Relaxed structures: amorphous Zr50Ti39Nb11 oxide

A learned potential made each cell by melting and quenching, and DFT then relaxed it at 0 K.

A cell of the glass, with its volume free (Nb4O70Ti13Zr17), relaxed in r2SCAN+rVV10:
104
Lattice="10.6974 0 0 0 10.6974 0 0 0 10.6974" pbc="T T T"
Zr 0.605 0.42 0.007
Ti 3.595 3.596 0.075
O 6.654 5.72 0.195
O 9.343 0.905 0.422
Zr 8.65 5.676 0.452
Ti 7.596 10.626 0.552
Ti 4.135 0.223 1.057
O 8.442 3.559 1.14
O 2.105 0.764 1.43
O 0.707 9.432 1.357
O 5.974 0.019 1.486
Ti 10.52 7.874 1.537
O 8.685 9.37 1.472
O 2.678 3.628 1.642
O 5.094 4.084 1.573
O 4.557 6.983 1.553
O 1.582 6.94 1.697
Ti 5.891 5.729 1.962
O 10.127 5.771 1.97
O 3.398 9.457 2.16
O 7.671 6.186 2.323
O 0.026 2.947 2.42
Zr 1.23 4.769 2.525
O 8.093 0.999 2.566
Nb 3.139 7.568 2.655
O 4.394 1.462 2.771
Ti 1.64 10.37 2.91
O 9.755 8.052 3.242
Ti 8.747 9.844 3.249
Nb 9.303 2.384 3.426
Zr 4.24 3.469 3.364
O 2.99 5.675 3.463
O 6.962 9.475 3.536
Zr 6.125 0.776 3.592
O 10.55 10.633 3.586
O 8.322 3.928 3.745
O 5.527 5.287 3.821
O 1.721 8.684 3.871
Zr 9.098 6.078 3.956
O 2.319 3.084 4.133
O 6.015 2.704 4.256
O 0.289 4.964 4.269
O 4.17 7.929 4.293
O 2.339 0.406 4.559
O 8.278 1.202 4.922
O 7.315 6.752 4.895
O 10.487 2.424 5.035
O 8.748 9.309 5.207
O 5.347 10.41 5.19
Zr 6.812 4.314 5.327
Zr 0.048 8.975 5.333
Ti 1.65 2.061 5.387
O 10.311 7.005 5.436
Zr 6.806 8.575 5.411
O 4.402 4.143 5.612
Zr 4.099 6.244 5.566
Zr 3.526 9.568 5.569
O 8.798 4.989 5.829
O 2.178 6.543 5.814
Ti 0.702 5.588 5.991
O 0.054 0.308 6.524
Nb 9.273 1.428 6.54
O 4.976 7.925 6.533
O 1.746 9.102 6.496
O 3.058 1.733 6.693
O 7.492 2.923 6.743
O 1.604 3.753 6.688
Ti 3.586 3.55 7.177
O 6.437 5.279 7.246
O 10.203 8.51 7.43
O 7.28 8.729 7.449
O 3.517 5.494 7.605
O 3.828 9.894 7.567
O 0.025 5.493 7.746
O 9.858 2.909 7.804
Zr 8.694 4.729 7.775
O 8.235 0.725 7.885
O 5.036 2.789 8.02
Ti 1.078 9.307 8.244
O 5.737 0.482 8.303
Ti 6.772 1.992 8.3
Zr 5.521 9.115 8.461
Zr 3.743 1.004 8.668
Zr 0.856 3.833 8.79
Zr 8.818 8.433 8.872
O 2.738 2.97 8.988
O 8.065 6.407 8.962
O 1.817 0.218 9.06
Ti 6.128 5.632 9.07
O 1.956 7.972 9.081
O 7.459 3.701 9.185
O 5.117 7.221 9.214
Zr 3.164 6.428 9.329
O 10.345 9.72 9.528
O 9.756 4.508 9.837
O 4.608 4.826 9.827
O 7.241 9.401 9.915
O 0.271 2.387 10.142
O 7.26 1.527 10.151
O 2.019 5.021 10.18
O 4.274 10.044 10.164
Nb 8.916 2.675 10.359
O 4.157 1.827 10.651
O 9.64 7.433 10.685

A cell of the glass, with its volume free (Nb4O70Ti13Zr17), relaxed in r2SCAN+rVV10:
104
Lattice="10.9322 0 0 0 10.9322 0 0 0 10.9322" pbc="T T T"
O 1.589 3.336 0.51
O 3.525 6.312 0.525
Ti 8.914 5.562 0.562
O 1.343 8.329 0.578
O 6.206 7.908 0.67
O 0.988 0.07 1.068
O 6.999 2.052 1.064
O 0.007 6.339 1.182
Zr 1.787 5.121 1.258
Zr 8.108 8.677 1.465
O 10.318 1.895 1.639
O 9.434 4.15 1.552
Nb 4.801 7.131 1.644
O 8.277 0.018 1.744
O 10.011 9.087 1.914
O 8.37 6.605 2.063
Ti 0.607 7.818 2.221
Zr 10.415 0.129 2.612
O 3.218 4.495 2.606
O 5.611 5.813 2.582
O 2.061 6.795 2.795
O 4.193 8.458 2.824
Nb 7.111 1.456 2.851
Ti 10.233 3.34 2.984
O 0.758 4.43 3.135
O 5.09 1.988 3.158
O 6.986 3.536 3.266
O 1.066 9.442 3.291
Zr 4.893 4.041 3.538
O 6.31 10.707 3.468
O 7.515 8.27 3.599
O 8.867 1.715 3.695
O 10.586 7.189 3.787
O 3.174 0.494 3.899
O 0.494 1.711 3.952
Zr 8.698 6.454 4.037
O 9.236 4.419 4.192
Zr 2.948 9.345 4.212
Zr 2.175 5.456 4.395
O 9.69 10.328 4.49
Ti 4.979 0.733 4.58
O 4.161 5.715 4.816
Ti 6.394 8.974 4.912
Ti 1.928 1.456 4.982
O 6.799 1.62 5.027
O 2.978 3.283 5.014
Ti 7.604 3.574 5.023
Zr 10.838 8.827 5.07
O 4.68 9.801 5.168
O 2.022 7.8 5.263
O 5.714 3.901 5.512
O 1.476 10.558 5.525
O 7.57 5.513 5.59
Zr 8.596 0.654 5.728
O 9.315 7.438 5.847
O 5.908 7.506 5.928
O 7.322 9.992 6
O 8.717 2.705 6.213
O 1.346 5.539 6.249
Ti 5.544 5.724 6.168
O 4.5 1.263 6.284
O 1.939 1.773 6.873
Zr 3.587 3.148 7.033
Ti 1.432 7.217 7.013
O 0.442 8.85 6.98
O 10.223 0.729 7.139
O 4.341 5.185 7.434
Zr 8.787 6.191 7.367
O 9.85 4.408 7.579
Zr 1.15 10.788 7.641
O 7.717 0.924 7.694
O 3.129 10.087 7.725
Zr 5.81 0.685 7.888
O 6.947 5.126 7.92
O 10.876 6.687 8.123
Zr 9.309 2.359 8.17
O 5.265 2.675 8.201
O 2.778 7.399 8.201
O 2.306 4.16 8.39
O 7.877 7.606 8.446
O 5.744 9.554 8.502
Ti 0.45 4.679 8.706
Ti 3.976 8.891 8.729
O 0.08 2.93 9.161
Zr 3.513 5.71 9.339
O 5.096 7.258 9.284
Nb 6.437 4.102 9.398
O 0.582 9.302 9.377
O 7.788 2.762 9.536
O 1.636 0.657 9.559
Ti 6.681 8.277 9.554
O 6.062 0.793 9.887
O 9.971 5.364 9.948
O 9.503 1.015 10.033
O 4.749 4.355 10.145
O 1.514 5.81 10.052
Zr 10.913 7.387 10.16
O 3.504 9.439 10.37
O 7.589 9.737 10.564
Ti 1.744 9.977 10.637
Nb 7.718 0.789 10.718
O 7.278 5.165 10.718
O 9.015 7.588 10.832
Zr 0.498 1.819 10.857

A cell of the glass, with its volume free (Nb2O65Ti13Zr17), relaxed in r2SCAN+rVV10:
97
Lattice="10.4135 0 0 0 10.4135 0 0 0 10.4135" pbc="T T T"
O 4.122 0.999 0.326
O 4.389 3.892 0.291
O 6.183 8.665 0.322
Ti 7.49 5.216 0.356
O 0.011 8.511 0.528
Zr 2.586 2.781 0.586
Ti 10.301 4.366 0.744
O 2.671 9.211 0.657
O 5.799 6.102 0.831
O 8.288 6.952 0.805
Ti 1.786 7.614 0.808
Ti 8.268 2.129 1.046
O 0.274 6.107 1.163
O 9.47 0.586 1.539
O 6.55 1.219 1.521
O 8.518 4.207 1.562
O 0.611 3.223 1.927
Ti 4.528 4.93 1.877
Zr 3.241 0.043 2.117
O 2.831 4.423 2.106
Zr 6.273 7.743 2.265
Zr 9.495 7.428 2.431
O 2.623 1.913 2.49
O 1.866 7.568 2.547
O 7.935 8.946 2.576
O 4.695 9.066 2.578
O 5.637 3.687 2.75
O 8.361 2.114 2.979
O 7.648 6.376 3.142
O 5.019 6.182 3.193
Ti 8.903 10.402 3.231
Ti 6.262 1.752 3.32
O 10.3 9.175 3.356
O 4.752 0.885 3.616
Zr 1.732 3.409 3.657
O 2.602 9.854 3.97
Zr 6.529 5.025 4.123
O 10.269 6.676 4.15
O 7.246 0.49 4.453
O 10.183 3.801 4.531
O 2.657 5.114 4.48
Zr 1.344 8.215 4.521
O 5.989 8.277 4.501
Ti 4.406 9.42 4.491
Ti 8.924 2.489 4.744
O 9.857 0.889 4.752
O 6.884 2.969 4.821
O 3.405 7.862 5.174
O 2.081 2.443 5.355
O 7.998 5.192 5.549
O 8.562 8.769 5.636
O 5.366 5.539 5.795
Nb 3.474 6.007 5.815
Zr 10.012 5.553 5.912
O 5.205 10.245 5.98
Nb 6.793 8.949 6.103
O 1.36 6.729 6.151
O 0.831 9.185 6.318
O 4.685 2.725 6.362
Zr 6.384 1.661 6.543
O 8.521 2.013 6.542
Zr 9.534 10.329 6.749
Ti 3.011 2.557 6.896
O 2.752 4.657 6.998
O 10.347 4.056 7.261
Zr 6.969 5.683 7.292
O 6.12 7.673 7.335
O 7.392 10.359 7.305
O 8.969 6.518 7.392
O 2.908 0.896 7.686
Ti 1.643 7.953 7.674
O 7.039 3.679 7.771
O 3.336 7.115 7.759
O 10.198 1.164 8.203
Zr 9.13 3.039 8.33
O 5.723 1.626 8.573
O 5.035 5.281 8.562
O 9.41 9.044 8.558
O 3.401 3.136 8.806
O 1.592 9.336 8.846
O 0.991 6.724 8.915
Zr 2.825 5.242 8.952
O 4.574 9.418 9.01
Ti 5.378 3.42 9.081
O 7.173 6.487 9.189
Ti 3.003 0.05 9.264
Zr 9.343 7.167 9.401
Zr 5.196 7.414 9.394
O 9.092 4.948 9.597
O 8.021 0.778 9.936
Zr 10.162 0.092 10.005
O 1.441 4.203 10.023
Zr 6.054 0.233 10.119
O 1.603 1.074 10.334
O 9.658 2.575 10.275
O 6.85 3.457 10.309
O 3.37 6.68 10.411

A cell of the glass, with its volume free (Nb4O68Ti13Zr16), relaxed in r2SCAN+rVV10:
101
Lattice="10.7012 0 0 0 10.7012 0 0 0 10.7012" pbc="T T T"
O 4.93 1.642 0.176
O 5.466 7.808 0.18
Ti 9.985 7.843 0.234
O 2.313 1.33 0.399
Ti 7.167 6.97 0.374
O 2.05 9.459 0.389
O 0.886 6.935 0.526
Zr 8.46 10.622 0.492
Ti 6.595 3.375 0.582
O 1.607 4.261 0.557
Zr 3.467 3.112 0.723
Ti 0.954 0.177 0.829
O 7.585 4.925 0.913
O 10.208 9.424 0.941
O 7.362 1.647 1.077
O 4.469 9.98 1.544
O 8.88 7.057 1.571
O 9.767 0.924 2.01
O 3.285 7.117 2.005
Nb 4.779 8.129 1.993
O 7.168 9.886 1.999
Zr 1.629 5.631 2.121
Zr 5.727 0.908 2.176
O 6.453 7.035 2.176
O 5.701 3.141 2.256
O 10.232 4.663 2.305
O 3.342 4.46 2.408
Ti 8.609 5.382 2.447
O 1.342 0.124 2.676
O 3.775 1.794 2.846
O 0.754 7.098 3.372
Zr 7.665 8.365 3.358
O 9.536 9.231 3.611
Nb 10.23 0.233 3.662
O 8.159 4.068 3.698
Zr 4.535 3.693 3.926
O 5.461 8.449 3.887
O 1.229 4.384 3.996
O 8.347 6.476 4.043
O 6.29 0.749 4.125
Zr 10.086 3.365 4.078
Zr 2.541 0.937 4.295
O 5.657 5.487 4.28
O 0.634 1.812 4.404
O 8.902 1.469 4.542
O 3.949 10.377 4.798
O 2.94 7.759 4.908
Nb 1.132 7.899 4.952
O 1.059 9.899 4.979
O 6.326 3.233 5.139
Ti 7.225 5.159 5.138
O 7.504 9.242 5.187
O 3.27 2.717 5.265
O 3.546 5.195 5.418
Ti 5.578 9.978 5.361
Ti 7.274 1.745 5.524
Ti 1.871 4.648 5.671
Zr 4.708 6.934 5.694
O 9.763 4.004 5.921
O 6.776 6.852 5.939
O 0.932 6.198 6.03
O 10.183 8.379 6.33
Ti 8.248 8.005 6.444
O 2.151 0.823 6.524
O 6.178 0.599 6.627
O 5.084 8.762 6.699
O 9.078 6.285 6.883
O 7.226 4.657 7.102
O 8.08 2.159 7.243
O 1.6 3.726 7.226
Nb 1.049 10.119 7.154
O 10.094 0.266 7.336
O 1.679 8.271 7.302
Zr 3.205 2.379 7.445
Ti 9 4.344 7.537
O 5.079 3.081 7.641
Ti 0.004 6.875 7.648
O 4.766 6.335 7.694
O 7.597 8.688 7.875
O 4.062 0.882 8.446
Zr 6.142 1.357 8.575
Ti 9.419 1.377 8.589
Zr 5.699 4.766 8.608
O 10.103 3.092 8.692
O 1.696 6.145 8.72
Zr 5.753 8.254 8.698
O 10.028 5.443 8.801
O 1.765 10.306 8.842
O 10.507 8.128 9.114
O 3.769 8.633 9.241
O 7.924 0.594 9.345
O 2.863 3.224 9.33
Zr 1.085 4.303 9.273
O 6.824 6.373 9.361
O 6.985 3.17 9.47
Zr 1.928 8.056 9.494
O 5.748 10.154 9.516
O 10.257 0.797 10.195
Zr 3.722 10.569 10.169
O 8.084 8.49 10.49
O 5.009 4.334 10.587

A cell of the glass, with its volume free (Nb4O66Ti12Zr16), relaxed in r2SCAN+rVV10:
98
Lattice="10.6842 0 0 0 10.6842 0 0 0 10.6842" pbc="T T T"
Ti 10.625 5.476 0.029
O 7.639 9.028 0.015
Ti 2.636 7.049 0.073
Ti 5.768 8.7 0.182
O 2.474 2.848 0.316
O 4.698 4.205 0.42
Zr 6.548 4.976 0.499
O 9.896 7.015 0.609
O 1.573 8.503 0.587
O 10.038 9.522 0.675
O 10.164 3.857 0.784
O 1.588 5.506 0.819
Zr 3.735 1.118 0.907
O 4.84 10.128 1.212
O 3.748 6.552 1.321
O 1.996 0.489 1.641
Zr 3.183 4.465 1.727
O 7.755 6.18 1.657
Zr 0.603 2.16 1.76
Zr 8.535 8.2 1.805
O 6.321 8.308 1.906
Ti 0.752 9.552 2.069
O 4.221 2.404 2.247
O 6.776 4.087 2.512
O 10.537 0.41 2.735
O 6.885 1.291 2.818
O 1.611 3.64 2.867
O 10.349 8.33 2.971
O 8.174 9.918 2.97
Zr 6.102 10.032 3.032
O 9.935 2.728 3.304
O 4.304 4.595 3.375
Ti 7.642 5.562 3.433
O 2.159 9.198 3.501
Zr 5.663 2.758 3.628
Zr 8.801 1.058 3.74
O 8.026 7.417 3.785
O 4.598 0.531 3.963
O 9.326 5.282 4.121
O 1.09 6.471 4.343
Zr 0.407 4.251 4.411
Ti 2.981 10.631 4.437
O 3.812 6.955 4.674
O 6.388 5.71 4.829
Zr 9.864 7.334 4.801
O 6.081 9.18 4.807
O 2.259 1.51 4.941
O 7.525 2.302 4.976
Ti 2.261 7.778 4.97
Ti 3.961 5.09 5.095
O 5.123 3.503 5.464
O 2.304 4.419 5.633
O 0.302 8.791 5.707
O 9.232 0.561 5.782
Zr 6.425 7.533 5.762
O 2.953 9.494 5.88
O 0.23 3.052 5.963
O 8.419 7.539 6.306
O 10.458 5.892 6.504
Nb 1.957 2.42 6.643
Nb 8.035 1.965 6.777
O 4.505 5.449 6.823
O 7.972 4.025 6.935
O 2.334 7.227 6.901
Ti 6.051 4.243 7.013
Zr 10.578 10.189 7.057
O 4.937 8.09 7.228
O 1.229 0.916 7.395
O 6.245 2.361 7.452
O 3.723 2.334 7.553
O 6.75 6.166 7.563
O 7.247 0.308 7.683
Zr 8.775 5.914 7.701
Ti 3.192 8.885 7.729
Zr 1.381 5.619 7.751
O 3.843 10.518 8.011
O 9.449 2.131 8.07
O 1.783 3.693 8.217
Ti 5.265 0.876 8.326
O 1.235 9.15 8.472
Zr 4.918 6.528 8.58
O 5.482 4.387 8.803
O 9.499 9.916 8.752
O 9.302 7.415 8.895
O 10.153 4.743 8.975
O 3.17 5.604 9.245
Zr 3.605 3.505 9.307
O 1 6.757 9.438
O 3.803 8.124 9.548
O 5.911 10.094 9.472
Ti 7.809 10.47 9.455
Nb 10.599 8.468 9.812
O 4.713 1.723 9.857
Nb 9.338 2.767 9.869
O 7.898 4.082 10.111
O 7.966 1.39 10.234
O 6.05 6.833 10.28
O 10.571 1.598 10.608
